Relaxed surfaces of La5AsSe4 (I4/mmm)

Miller indices refer to the conventional cell with roughly a = 4.3 Å, c = 30.6 Å. A slab's termination, or an adsorbate's site, needn't be the most stable one. Unless it was free, the lattice is the bulk crystal's, which may come from another functional.

A (001) slab (1 As, 5 La and 4 Se atoms), relaxed in RPBE with the first 6 atoms held:
10
Lattice="4.3684 0 0 0 4.3684 0 0 0 28.0287" pbc="T T F"
Se 0 0 6.43
La 2.184 2.184 6.768
La 0 0 9.641
Se 2.184 2.184 9.699
Se 0 0 12.745
La 2.184 2.184 12.804
As 2.184 2.184 15.824
La 0 0 15.873
La 2.184 2.184 18.748
Se 0 0 19.084

A (001) slab (1 As, 5 La and 4 Se atoms), relaxed in RPBE with the first 6 atoms held:
10
Lattice="4.3684 0 0 0 4.3684 0 0 0 28.0287" pbc="T T F"
Se 0 0 6.449
La 2.184 2.184 6.766
La 0 0 9.677
As 2.184 2.184 9.677
La 2.184 2.184 12.725
Se 0 0 12.783
Se 2.184 2.184 15.79
La 0 0 15.941
La 2.184 2.184 18.742
Se 0 0 19.122

A (001) slab with H added as an adsorbate (2 As, 1 H, 10 La and 8 Se atoms), relaxed in RPBE with the first 12 atoms held:
21
Lattice="4.3684 4.3684 0 -4.3684 4.3684 0 0 0 28.0287" pbc="T T F"
Se 0 0 6.449
Se 0 4.368 6.449
La -2.184 2.184 6.766
La 2.184 2.184 6.766
La 0 0 9.677
As -2.184 2.184 9.677
As 2.184 2.184 9.677
La 0 4.368 9.677
La -2.184 2.184 12.725
La 2.184 2.184 12.725
Se 0 0 12.783
Se 0 4.368 12.783
Se 2.184 2.189 15.863
La -4.358 4.368 15.907
La -0.01 4.368 15.907
Se 2.184 6.548 15.863
La -2.184 2.462 18.918
Se 0.288 4.368 18.941
Se 4.08 4.368 18.941
La -2.184 6.274 18.918
H -2.184 4.368 20.23

A (001) slab with H added as an adsorbate (2 As, 1 H, 10 La and 8 Se atoms), relaxed in RPBE with the first 12 atoms held:
21
Lattice="4.3684 4.3684 0 -4.3684 4.3684 0 0 0 28.0287" pbc="T T F"
Se 0 0 6.43
Se 0 4.368 6.43
La -2.184 2.184 6.768
La 2.184 2.184 6.768
La 0 0 9.641
La 0 4.368 9.641
Se -2.184 2.184 9.699
Se 2.184 2.184 9.699
Se 0 0 12.745
Se 0 4.368 12.745
La -2.184 2.184 12.804
La 2.184 2.184 12.804
As -2.184 2.219 15.868
La 0.018 4.368 15.864
La 4.35 4.368 15.864
As -2.184 6.518 15.868
La -2.184 2.423 18.891
Se 0.265 4.368 18.913
Se 4.104 4.368 18.913
La -2.184 6.314 18.891
H -2.184 4.368 20.177

A (001) slab with H added as an adsorbate (2 As, 1 H, 10 La and 8 Se atoms), relaxed in RPBE with the first 12 atoms held:
21
Lattice="4.3684 4.3684 0 -4.3684 4.3684 0 0 0 28.0287" pbc="T T F"
Se 0 0 6.449
Se 0 4.368 6.449
La -2.184 2.184 6.766
La 2.184 2.184 6.766
La 0 0 9.677
As -2.184 2.184 9.677
As 2.184 2.184 9.677
La 0 4.368 9.677
La -2.184 2.184 12.725
La 2.184 2.184 12.725
Se 0 0 12.783
Se 0 4.368 12.783
Se 2.183 6.551 15.837
Se 2.182 2.182 15.875
La -0.002 4.367 15.897
La 4.367 4.367 15.897
La 2.182 6.55 18.816
Se -0.003 4.366 19.013
Se 4.367 4.367 19.014
La 2.182 2.182 19.183
H 2.187 2.187 21.285

A (001) slab with OH added as an adsorbate (2 As, 1 H, 10 La, 1 O and 8 Se atoms), relaxed in RPBE with the first 12 atoms held:
22
Lattice="4.3684 4.3684 0 -4.3684 4.3684 0 0 0 28.0287" pbc="T T F"
Se 0 0 6.449
Se 0 4.368 6.449
La -2.184 2.184 6.766
La 2.184 2.184 6.766
La 0 0 9.677
As -2.184 2.184 9.677
As 2.184 2.184 9.677
La 0 4.368 9.677
La -2.184 2.184 12.725
La 2.184 2.184 12.725
Se 0 0 12.783
Se 0 4.368 12.783
Se -2.184 2.185 15.805
La 0 0.001 15.888
Se 2.184 2.185 15.94
La 0 4.369 15.888
La -2.184 2.184 18.753
Se 0.001 0.001 18.993
Se -0.001 4.369 18.993
La 2.184 2.186 19.336
O 2.184 2.205 21.459
H 2.184 2.236 22.424

A (001) slab with OH added as an adsorbate (2 As, 1 H, 10 La, 1 O and 8 Se atoms), relaxed in RPBE with the first 12 atoms held:
22
Lattice="4.3684 4.3684 0 -4.3684 4.3684 0 0 0 28.0287" pbc="T T F"
Se 0 0 6.43
Se 0 4.368 6.43
La -2.184 2.184 6.768
La 2.184 2.184 6.768
La 0 0 9.641
La 0 4.368 9.641
Se -2.184 2.184 9.699
Se 2.184 2.184 9.699
Se 0 0 12.745
Se 0 4.368 12.745
La -2.184 2.184 12.804
La 2.184 2.184 12.804
As -2.184 2.184 15.854
As 2.184 2.184 15.861
La -4.368 4.367 15.863
La 0 4.367 15.863
La 2.184 6.551 18.773
Se 0 4.367 18.974
Se 0 8.735 18.974
La -2.184 6.551 19.229
O -2.184 6.55 21.358
H 2.184 2.191 22.324

A (001) slab (2 As, 10 La and 8 Se atoms), relaxed in RPBE with the first 12 atoms held:
20
Lattice="4.3684 4.3684 0 -4.3684 4.3684 0 0 0 28.0287" pbc="T T F"
Se 0 0 6.449
Se 0 4.368 6.449
La -2.184 2.184 6.766
La 2.184 2.184 6.766
La 0 0 9.677
As -2.184 2.184 9.677
As 2.184 2.184 9.677
La 0 4.368 9.677
La -2.184 2.184 12.725
La 2.184 2.184 12.725
Se 0 0 12.783
Se 0 4.368 12.783
Se -2.184 2.185 15.795
Se 2.184 2.185 15.795
La 0 0.001 15.97
La 0 4.369 15.97
La -2.184 2.185 18.759
La 2.184 2.185 18.759
Se 0 0.001 19.14
Se 0 4.369 19.14

A (001) slab with O added as an adsorbate (2 As, 10 La, 1 O and 8 Se atoms), relaxed in RPBE with the first 12 atoms held:
21
Lattice="4.3684 4.3684 0 -4.3684 4.3684 0 0 0 28.0287" pbc="T T F"
Se 0 0 6.443
Se 0 4.368 6.443
La -2.184 2.184 6.778
La 2.184 2.184 6.778
La 0 0 9.65
La 0 4.368 9.65
As -2.184 2.184 9.704
As 2.184 2.184 9.704
La -2.184 2.184 12.725
La 2.184 2.184 12.725
Se 0 0 12.783
Se 0 4.368 12.783
Se -2.184 2.219 15.931
La 0.023 4.368 15.873
La 4.346 4.368 15.873
Se -2.184 6.518 15.931
Se 0.369 4.368 18.832
Se 4 4.368 18.832
La -2.184 2.59 19.227
La -2.184 6.146 19.227
O -2.184 4.368 20.459

A (001) slab with O added as an adsorbate (2 As, 10 La, 1 O and 8 Se atoms), relaxed in RPBE with the first 12 atoms held:
21
Lattice="4.3684 4.3684 0 -4.3684 4.3684 0 0 0 28.0287" pbc="T T F"
Se 0 0 6.406
Se 0 4.368 6.406
La -2.184 2.184 6.785
La 2.184 2.184 6.785
La 0 0 9.584
La 0 4.368 9.584
Se -2.184 2.184 9.737
Se 2.184 2.184 9.737
Se 0 0 12.745
Se 0 4.368 12.745
La -2.184 2.184 12.804
La 2.184 2.184 12.804
As -2.184 2.252 15.867
La 0.04 4.369 15.888
La 4.328 4.369 15.888
As -2.184 6.486 15.867
Se 0.376 4.371 18.825
Se 3.993 4.371 18.825
La -2.184 2.562 19.179
La -2.184 6.177 19.178
O -2.184 4.368 20.377

A (001) slab (2 As, 10 La and 8 Se atoms), relaxed in RPBE with the first 12 atoms held:
20
Lattice="4.3684 4.3684 0 -4.3684 4.3684 0 0 0 28.0287" pbc="T T F"
Se 0 0 6.443
Se 0 4.368 6.443
La -2.184 2.184 6.778
La 2.184 2.184 6.778
La 0 0 9.65
La 0 4.368 9.65
As -2.184 2.184 9.704
As 2.184 2.184 9.704
La -2.184 2.184 12.725
La 2.184 2.184 12.725
Se 0 0 12.783
Se 0 4.368 12.783
Se 2.184 2.201 15.801
Se 2.184 6.536 15.801
La -4.356 4.368 15.981
La -0.013 4.368 15.981
La -2.184 2.19 18.771
La -2.184 6.547 18.771
Se 0.002 4.368 19.154
Se 4.366 4.368 19.154

A (001) slab with N added as an adsorbate (2 As, 10 La, 1 N and 8 Se atoms), relaxed in RPBE with the first 12 atoms held:
21
Lattice="4.3684 4.3684 0 -4.3684 4.3684 0 0 0 28.0287" pbc="T T F"
Se 0 0 6.449
Se 0 4.368 6.449
La -2.184 2.184 6.766
La 2.184 2.184 6.766
La 0 0 9.677
As -2.184 2.184 9.677
As 2.184 2.184 9.677
La 0 4.368 9.677
La -2.184 2.184 12.725
La 2.184 2.184 12.725
Se 0 0 12.783
Se 0 4.368 12.783
Se 2.184 6.549 15.819
Se 2.184 2.193 15.926
La -4.358 4.373 15.93
La -0.01 4.373 15.93
Se -4.344 4.386 18.897
Se -0.025 4.386 18.897
La 2.184 2.276 19.369
La -2.184 3.453 20.781
N -2.184 5.442 21.178

A (001) slab with N added as an adsorbate (2 As, 10 La, 1 N and 8 Se atoms), relaxed in RPBE with the first 12 atoms held:
21
Lattice="4.3684 4.3684 0 -4.3684 4.3684 0 0 0 28.0287" pbc="T T F"
Se 0 0 6.43
Se 0 4.368 6.43
La -2.184 2.184 6.768
La 2.184 2.184 6.768
La 0 0 9.641
La 0 4.368 9.641
Se -2.184 2.184 9.699
Se 2.184 2.184 9.699
Se 0 0 12.745
Se 0 4.368 12.745
La -2.184 2.184 12.804
La 2.184 2.184 12.804
La 4.354 4.368 15.827
As -2.182 2.206 15.864
La 0.026 4.368 15.864
As -2.182 6.531 15.864
La -2.278 2.421 18.913
La -2.278 6.316 18.913
Se 0.165 4.368 19.018
Se 4.069 4.368 19.005
N -2.966 4.368 19.905

A (001) slab (1 As, 5 La and 4 Se atoms), relaxed in r2SCAN+rVV10 with the first 6 atoms held:
10
Lattice="4.3134 0 0 0 4.3134 0 0 0 27.8708" pbc="T T F"
Se 0 0 6.438
La 2.157 2.157 6.752
La 0 0 9.605
Se 2.157 2.157 9.657
Se 0 0 12.667
La 2.157 2.157 12.719
As 2.157 2.157 15.711
La 0 0 15.751
La 2.157 2.157 18.612
Se 0 0 18.916

A (001) slab (1 As, 5 La and 4 Se atoms), relaxed in r2SCAN+rVV10 with the first 6 atoms held:
10
Lattice="4.3134 0 0 0 4.3134 0 0 0 27.8708" pbc="T T F"
Se 0 0 6.459
La 2.157 2.157 6.75
La 0 0 9.637
As 2.157 2.157 9.637
Se 0 0 12.703
La 2.157 2.157 12.652
Se 2.157 2.157 15.673
La 0 0 15.815
La 2.157 2.157 18.598
Se 0 0 18.956

A (001) slab with O added as an adsorbate (2 As, 10 La, 1 O and 8 Se atoms), relaxed in r2SCAN+rVV10 with the first 12 atoms held:
21
Lattice="4.3134 4.3134 0 -4.3134 4.3134 0 0 0 27.8708" pbc="T T F"
Se 0 0 6.459
Se 0 4.313 6.459
La -2.157 2.157 6.75
La 2.157 2.157 6.75
La 0 0 9.637
As -2.157 2.157 9.637
As 2.157 2.157 9.637
La 0 4.313 9.637
Se 0 0 12.703
La -2.157 2.157 12.652
La 2.157 2.157 12.652
Se 0 4.313 12.703
La 0.029 4.313 15.743
La 4.285 4.313 15.743
Se -2.157 2.193 15.815
Se -2.157 6.433 15.815
Se 0.355 4.313 18.662
Se 3.958 4.313 18.662
La -2.157 2.537 19.049
La -2.157 6.09 19.049
O -2.157 4.313 20.257

A (001) slab with O added as an adsorbate (2 As, 10 La, 1 O and 8 Se atoms), relaxed in r2SCAN+rVV10 with the first 12 atoms held:
21
Lattice="4.3134 4.3134 0 -4.3134 4.3134 0 0 0 27.8708" pbc="T T F"
Se 0 0 6.438
Se 0 4.313 6.438
La -2.157 2.157 6.752
La 2.157 2.157 6.752
La 0 0 9.605
La 0 4.313 9.605
Se -2.157 2.157 9.657
Se 2.157 2.157 9.657
Se 0 0 12.667
La -2.157 2.157 12.719
La 2.157 2.157 12.719
Se 0 4.313 12.667
As -2.157 2.223 15.751
La 0.042 4.313 15.759
La 4.271 4.313 15.759
As -2.157 6.404 15.751
Se 0.363 4.313 18.664
Se 3.95 4.313 18.664
La -2.157 2.512 19.014
La -2.157 6.114 19.014
O -2.157 4.313 20.193

A (001) slab (2 As, 10 La and 8 Se atoms), relaxed in r2SCAN+rVV10 with the first 12 atoms held:
20
Lattice="4.3134 4.3134 0 -4.3134 4.3134 0 0 0 27.8708" pbc="T T F"
Se 0 0 6.459
Se 0 4.313 6.459
La -2.157 2.157 6.75
La 2.157 2.157 6.75
La 0 0 9.637
As -2.157 2.157 9.637
As 2.157 2.157 9.637
La 0 4.313 9.637
Se 0 0 12.703
La -2.157 2.157 12.652
La 2.157 2.157 12.652
Se 0 4.313 12.703
Se 2.157 2.174 15.677
Se 2.157 6.452 15.677
La -4.299 4.313 15.843
La -0.014 4.313 15.843
La -2.157 2.164 18.616
La -2.157 6.463 18.616
Se 0.007 4.313 18.973
Se 4.306 4.313 18.973

A (001) slab with La4Se4 beyond the crystal's formula (1 As, 9 La and 8 Se atoms), relaxed in r2SCAN+rVV10:
18
Lattice="4.3134 0 0 0 4.3134 0 0 0 40.0922" pbc="T T F"
Se 2.157 2.157 7.704
La 0 0 8.051
Se 0 0 10.947
La 2.157 2.157 10.863
La 0 0 13.92
Se 2.157 2.157 13.957
Se 0 0 16.971
La 2.157 2.157 17.052
La 0 0 20.046
As 2.157 2.157 20.046
La 2.157 2.157 23.04
Se 0 0 23.121
Se 2.157 2.157 26.135
La 0 0 26.172
Se 0 0 29.145
La 2.157 2.157 29.229
La 0 0 32.042
Se 2.157 2.157 32.388

A (001) slab with La2Se2 beyond the crystal's formula (1 As, 7 La and 6 Se atoms), relaxed in r2SCAN+rVV10:
14
Lattice="4.3134 0 0 0 4.3134 0 0 0 33.9682" pbc="T T F"
Se 0 0 7.665
La 2.157 2.157 8.021
La 0 0 10.806
Se 2.157 2.157 10.945
Se 0 0 13.904
La 2.157 2.157 13.971
La 0 0 16.984
As 2.157 2.157 16.984
La 2.157 2.157 19.997
Se 0 0 20.064
Se 2.157 2.157 23.023
La 0 0 23.162
La 2.157 2.157 25.947
Se 0 0 26.303

A (001) slab with La6Se8 beyond the crystal's formula (2 As, 16 La and 16 Se atoms), relaxed in r2SCAN+rVV10:
34
Lattice="4.3134 0 0 0 8.6267 0 0 0 40.0922" pbc="T T F"
La 0 0 7.821
Se 2.157 1.99 7.948
Se 2.157 6.636 7.948
La 2.157 2.21 10.822
La 2.157 6.417 10.822
Se 0 0 10.858
Se 0 4.313 10.921
Se 2.157 2.155 13.911
Se 2.157 6.472 13.911
La 0 0 13.965
La 0 4.313 13.984
Se 0 0 16.999
La 2.157 2.156 17.002
Se 0 4.313 17.015
La 2.157 6.471 17.002
La 0 0 20.046
As 2.157 2.156 20.046
La 0 4.313 20.046
As 2.157 6.471 20.046
Se 0 0 23.093
La 2.157 2.156 23.091
Se 0 4.313 23.078
La 2.157 6.471 23.091
La 0 0 26.127
La 0 4.313 26.108
Se 2.157 2.155 26.181
Se 2.157 6.472 26.181
Se 0 0 29.235
Se 0 4.313 29.172
La 2.157 2.21 29.27
La 2.157 6.417 29.27
Se 2.157 1.99 32.144
Se 2.157 6.636 32.144
La 0 0 32.271

A (001) slab with AsLa3Se2 beyond the crystal's formula (2 As, 8 La and 6 Se atoms), relaxed in r2SCAN+rVV10:
16
Lattice="4.3134 0 0 0 4.3134 0 0 0 37.0146" pbc="T T F"
Se 0 0 7.706
La 2.157 2.157 8.005
La 0 0 10.874
As 2.157 2.157 10.895
La 2.157 2.157 13.887
Se 0 0 13.955
La 0 0 17.018
Se 2.157 2.157 16.955
La 2.157 2.157 19.997
Se 0 0 20.059
La 0 0 23.128
Se 2.157 2.157 23.06
As 0 0 26.119
La 2.157 2.157 26.141
La 0 0 29.01
Se 2.157 2.157 29.309

A (112) slab (4 As, 20 La and 16 Se atoms), relaxed in r2SCAN+rVV10 with the first 16 atoms held:
40
Lattice="6.1 0 0 0 15.5434 0 0 0 27.0122" pbc="T T F"
La 3.05 7.738 11.406
Se 0 7.789 11.416
Se 3.05 10.741 12.007
La 0 10.791 12.017
As 0 13.748 12.609
La 3.05 13.748 12.609
La 0 1.161 13.201
Se 3.05 1.212 13.211
Se 0 4.163 13.801
La 3.05 4.215 13.812
La 0 7.139 14.397
Se 3.05 7.19 14.407
Se 0 10.142 14.998
La 3.05 10.193 15.008
La 0 13.149 15.6
As 3.05 13.149 15.6
Se 0 5.457 7.766
La 3.05 5.633 8.068
Se 3.05 8.499 8.321
La 0 8.363 8.593
Se 0 11.397 8.915
La 3.05 11.411 9.165
As 3.05 14.373 9.529
La 0 14.329 9.748
Se 0 1.799 10.141
La 3.05 1.698 10.333
Se 3.05 4.727 10.827
La 0 4.792 10.793
Se 0 0.629 16.227
La 3.05 0.584 16.223
La 0 3.675 16.65
Se 3.05 3.595 16.891
La 3.05 6.577 17.23
Se 0 6.552 17.528
La 0 9.59 17.857
Se 3.05 9.483 18.089
La 3.05 12.522 18.444
As 0 12.466 18.669
La 0 15.286 19.027
Se 3.05 15.465 19.253

A (112) slab (4 As, 20 La and 16 Se atoms), relaxed in r2SCAN+rVV10:
40
Lattice="6.1 0 0 0 15.5434 0 0 0 27.0177" pbc="T T F"
Se 3.05 8.46 7.734
La 0 8.574 8.04
Se 0 11.445 8.326
La 3.05 11.414 8.594
As 3.05 14.393 8.96
La 0 14.353 9.154
Se 0 1.838 9.525
La 3.05 1.716 9.765
Se 3.05 4.739 10.154
La 0 4.729 10.416
La 3.05 7.728 10.74
Se 0 7.741 10.811
Se 3.05 10.738 11.433
La 0 10.76 11.41
La 3.05 13.743 12.045
As 0 13.754 12.006
La 0 1.174 12.616
Se 3.05 1.198 12.639
Se 0 4.171 13.28
La 3.05 4.195 13.261
Se 3.05 7.183 13.737
La 0 7.159 13.756
Se 0 10.156 14.379
La 3.05 10.18 14.402
As 3.05 13.144 15.011
La 0 13.154 14.973
Se 0 0.616 15.585
La 3.05 0.594 15.608
Se 3.05 3.613 16.207
La 0 3.626 16.278
La 3.05 6.625 16.602
Se 0 6.615 16.864
La 0 9.638 17.253
Se 3.05 9.516 17.492
La 3.05 12.544 17.864
As 0 12.504 18.057
La 0 15.484 18.424
Se 3.05 15.453 18.692
La 3.05 2.78 18.978
Se 0 2.894 19.283

A (114) slab (4 As, 20 La and 16 Se atoms), relaxed in r2SCAN+rVV10:
40
Lattice="6.1 0 0 3.05 16.4166 0 0 0 26.414" pbc="T T F"
Se 3.05 9.144 7.752
La 6.1 9.265 8.005
Se 6.1 2.313 8.299
La 3.05 2.412 8.656
As 6.1 11.957 8.904
La 3.05 11.877 9.121
Se 3.05 5.153 9.453
La 6.1 4.98 9.714
Se 3.05 14.745 10.073
La 6.1 14.603 10.26
Se 6.1 7.92 10.595
La 3.05 7.96 10.62
Se 3.05 1.072 11.23
La 6.1 1.162 11.156
La 6.1 10.734 11.813
As 3.05 10.751 11.79
La 3.05 3.916 12.333
Se 6.1 3.953 12.45
La 3.05 13.528 12.978
Se 6.1 13.584 12.991
Se 3.05 6.782 13.423
La 6.1 6.839 13.436
Se 3.05 16.414 13.964
La 3.05 0.034 14.081
La 3.05 9.633 14.601
As 6.1 9.615 14.624
Se 3.05 2.878 15.184
La 6.1 2.789 15.258
Se 3.05 12.447 15.819
La 6.1 12.407 15.794
La 3.05 5.764 16.154
Se 6.1 5.622 16.341
La 3.05 15.387 16.7
Se 6.1 15.213 16.961
La 6.1 8.489 17.293
As 3.05 8.41 17.51
La 3.05 1.539 17.758
Se 6.1 1.637 18.115
La 3.05 11.102 18.409
Se 6.1 11.223 18.662

A (116) slab (4 As, 20 La and 16 Se atoms), relaxed in r2SCAN+rVV10 with the first 18 atoms held:
40
Lattice="6.1 0 0 0 17.7769 0 0 0 27.1653" pbc="T T F"
La 0 12.512 11.474
Se 3.05 12.557 11.5
La 3.05 1.532 11.997
Se 0 1.577 12.024
La 0 8.358 12.537
As 3.05 8.358 12.537
Se 0 15.138 13.05
La 3.05 15.183 13.077
La 0 4.203 13.6
Se 3.05 4.158 13.573
La 3.05 10.943 14.089
Se 0 10.987 14.115
Se 3.05 0.007 14.639
La 0 17.739 14.612
As 0 6.788 15.152
La 3.05 6.788 15.152
La 0 13.613 15.692
Se 3.05 13.568 15.665
Se 0 0.477 7.784
La 3.05 0.568 8.168
Se 3.05 7.374 8.314
La 0 7.484 8.584
Se 3.05 3.202 9.313
La 0 2.981 9.517
As 0 10.035 9.832
La 3.05 9.878 10.053
Se 3.05 16.577 10.4
La 0 16.866 10.517
Se 0 5.724 10.92
La 3.05 5.767 10.968
La 3.05 2.702 16.085
Se 0 2.556 16.254
La 0 9.266 16.643
Se 3.05 9.482 16.791
La 3.05 16.11 16.989
Se 0 16.149 17.321
La 0 5.258 17.632
As 3.05 5.126 17.839
La 3.05 7.697 19.062
Se 0 7.826 19.348

A (118) slab (5 As, 25 La and 20 Se atoms), relaxed in r2SCAN+rVV10 with the first 28 atoms held:
50
Lattice="6.1 0 0 3.05 19.5227 0 0 0 30.4266" pbc="T T F"
La 3.05 17.106 12.097
Se 6.1 17.147 12.13
Se 6.1 12.831 12.582
La 3.05 12.872 12.615
La 3.05 8.535 13.05
Se 6.1 8.575 13.082
La 3.05 4.275 13.547
As 6.1 4.275 13.547
La 3.05 0.015 14.044
Se 3.05 19.497 14.011
Se 3.05 15.241 14.511
La 6.1 15.2 14.479
Se 3.05 10.925 14.963
La 6.1 10.966 14.996
La 6.1 6.629 15.431
Se 3.05 6.669 15.463
As 3.05 2.369 15.928
La 6.1 2.369 15.928
La 3.05 17.631 16.425
Se 6.1 17.591 16.393
La 3.05 13.294 16.86
Se 6.1 13.335 16.892
Se 6.1 9.019 17.344
La 3.05 9.06 17.377
La 3.05 4.723 17.812
Se 6.1 4.763 17.844
La 3.05 0.463 18.309
As 6.1 0.463 18.309
Se 6.101 16.586 7.783
La 3.051 16.638 8.203
Se 6.1 3.888 9.219
La 3.05 3.935 9.502
Se 3.05 19.12 9.651
La 6.099 18.854 9.804
Se 3.05 14.536 10.169
La 6.1 14.881 10.33
As 3.05 6.29 11.09
La 6.1 6.122 11.28
Se 3.051 1.871 11.594
La 6.101 1.916 11.611
La 6.099 15.809 18.724
Se 3.049 15.647 18.832
La 6.099 11.367 19.005
Se 3.049 11.345 19.339
La 6.1 2.719 20.107
Se 3.05 2.988 20.284
La 3.05 18.142 20.581
As 6.1 17.986 20.756
La 3.049 0.865 22.289
Se 6.099 0.951 22.603

A (211) slab (6 As, 30 La and 24 Se atoms), relaxed in r2SCAN+rVV10 with the first 22 atoms held:
60
Lattice="9.645 0 0 2.8935 15.2717 0 0 0 26.9975" pbc="T T F"
Se 4.822 6.37 11.477
La 4.822 3.314 11.67
As 4.822 0.305 11.861
La 7.716 12.567 12.051
Se 7.716 9.511 12.245
La 7.716 6.483 12.436
Se 7.716 3.426 12.63
La 7.716 0.365 12.823
Se 10.609 12.577 13.017
La 10.609 9.52 13.21
Se 10.609 6.491 13.402
La 0.964 3.435 13.595
As 0.964 0.426 13.786
La 3.858 12.689 13.976
Se 3.858 9.633 14.17
La 3.858 6.605 14.361
Se 3.858 3.548 14.555
La 3.858 0.487 14.748
Se 6.751 12.698 14.942
La 6.751 9.642 15.136
Se 6.751 6.613 15.327
La 6.751 3.557 15.521
As 3.038 0.021 7.974
La 3.045 2.892 8.028
Se 5.862 9.281 8.353
La 5.969 12.363 8.404
Se 5.861 3.196 8.682
La 5.836 6.3 8.782
La 5.811 0.132 9.126
Se 8.771 12.312 9.092
Se 8.713 6.241 9.448
La 8.657 9.275 9.53
As 8.696 0.172 9.884
La 8.635 3.179 9.867
Se 1.946 9.373 10.229
La 11.534 12.473 10.262
La 1.896 6.343 10.564
Se 1.92 3.28 10.697
La 1.915 0.23 10.87
Se 4.814 12.454 11.086
La 4.804 9.41 11.279
As 6.754 0.552 15.77
La 9.653 12.805 15.928
Se 9.651 9.741 16.071
La 9.66 6.699 16.33
La 9.704 0.588 16.54
Se 9.62 3.645 16.535
La 2.921 9.769 16.894
Se 2.865 12.819 16.948
La 2.884 3.67 17.304
Se 2.885 6.743 17.341
As 2.823 0.679 17.712
La 5.787 12.932 17.665
La 5.828 6.767 18.079
Se 5.665 9.857 18.102
La 5.59 0.735 18.422
Se 5.683 3.762 18.422
La 8.475 10.007 18.716
Se 8.59 13.015 18.854
Se 8.561 7.134 19.109

A (325) slab (9 As, 45 La and 36 Se atoms), relaxed in r2SCAN+rVV10 with the first 40 atoms held:
90
Lattice="15.5434 0 0 0.5985 15.5406 0 0 0 26.796" pbc="T T F"
Se 4.762 1.612 11.342
Se 1.81 4.719 11.349
As 14.346 7.828 11.346
Se 11.339 10.937 11.342
Se 8.387 14.043 11.349
La 7.738 1.498 11.926
La 4.813 4.603 11.939
La 1.76 7.714 11.926
La 14.346 10.821 11.932
La 11.39 13.928 11.939
Se 10.741 1.382 12.516
Se 7.789 4.489 12.523
Se 4.762 7.598 12.516
Se 1.81 10.705 12.523
As 14.346 13.814 12.519
La 13.748 1.266 13.106
La 10.791 4.373 13.113
La 7.738 7.484 13.1
La 4.813 10.589 13.113
La 1.76 13.7 13.1
Se 1.212 1.151 13.697
As 13.748 4.259 13.693
Se 10.741 7.368 13.69
Se 7.789 10.475 13.697
Se 4.762 13.584 13.69
La 4.215 1.035 14.287
La 1.161 4.145 14.274
La 13.748 7.252 14.28
La 10.791 10.359 14.287
La 7.738 13.47 14.274
Se 7.19 0.92 14.871
Se 4.163 4.03 14.864
Se 1.212 7.137 14.871
As 13.748 10.245 14.867
Se 10.741 13.354 14.864
La 7.139 3.915 15.448
La 1.161 10.131 15.448
La 10.193 0.805 15.461
La 4.215 7.021 15.461
La 13.748 13.238 15.454
Se 6.144 14.968 7.9
La 12.115 11.716 8.622
La 8.96 14.726 8.612
La 5.667 2.244 8.664
Se 8.547 2.151 8.927
Se 12.013 14.608 8.906
Se 5.509 5.205 8.965
As 14.906 11.575 8.989
Se 2.563 8.42 9.11
La 2.266 11.251 9.645
La 5.377 8.128 9.719
La 14.953 14.458 9.738
La 11.456 1.988 9.75
La 8.42 5.079 9.782
Se 8.426 8.09 10.049
As 14.411 1.923 10.098
Se 11.43 4.999 10.052
Se 5.361 11.165 10.083
Se 2.418 14.308 10.107
La 5.389 14.154 10.729
La 8.323 11.024 10.843
La 1.715 1.733 10.891
La 14.354 4.855 10.888
La 11.401 7.891 10.917
Se 1.218 13.117 16.033
As 13.125 0.704 16.093
Se 10.141 3.789 16.096
Se 7.158 6.898 16.143
Se 4.171 9.988 16.144
La 13.173 3.731 16.499
La 10.198 6.774 16.492
La 7.164 9.91 16.463
La 4.24 13.003 16.481
La 0.565 0.587 16.615
Se 3.576 0.423 17.289
As 13.117 6.628 17.28
Se 10.069 9.695 17.309
Se 7.138 12.835 17.338
Se 0.562 3.559 17.365
La 3.585 3.371 17.627
La 13.105 9.636 17.643
La 10.176 12.703 17.639
La 6.615 0.336 17.657
La 0.472 6.596 17.655
Se 6.397 3.189 18.284
Se 9.555 0.083 18.385
Se 0.512 9.507 18.421
As 13.056 12.554 18.461
La 15.915 12.428 18.737
La 13.082 15.405 18.781
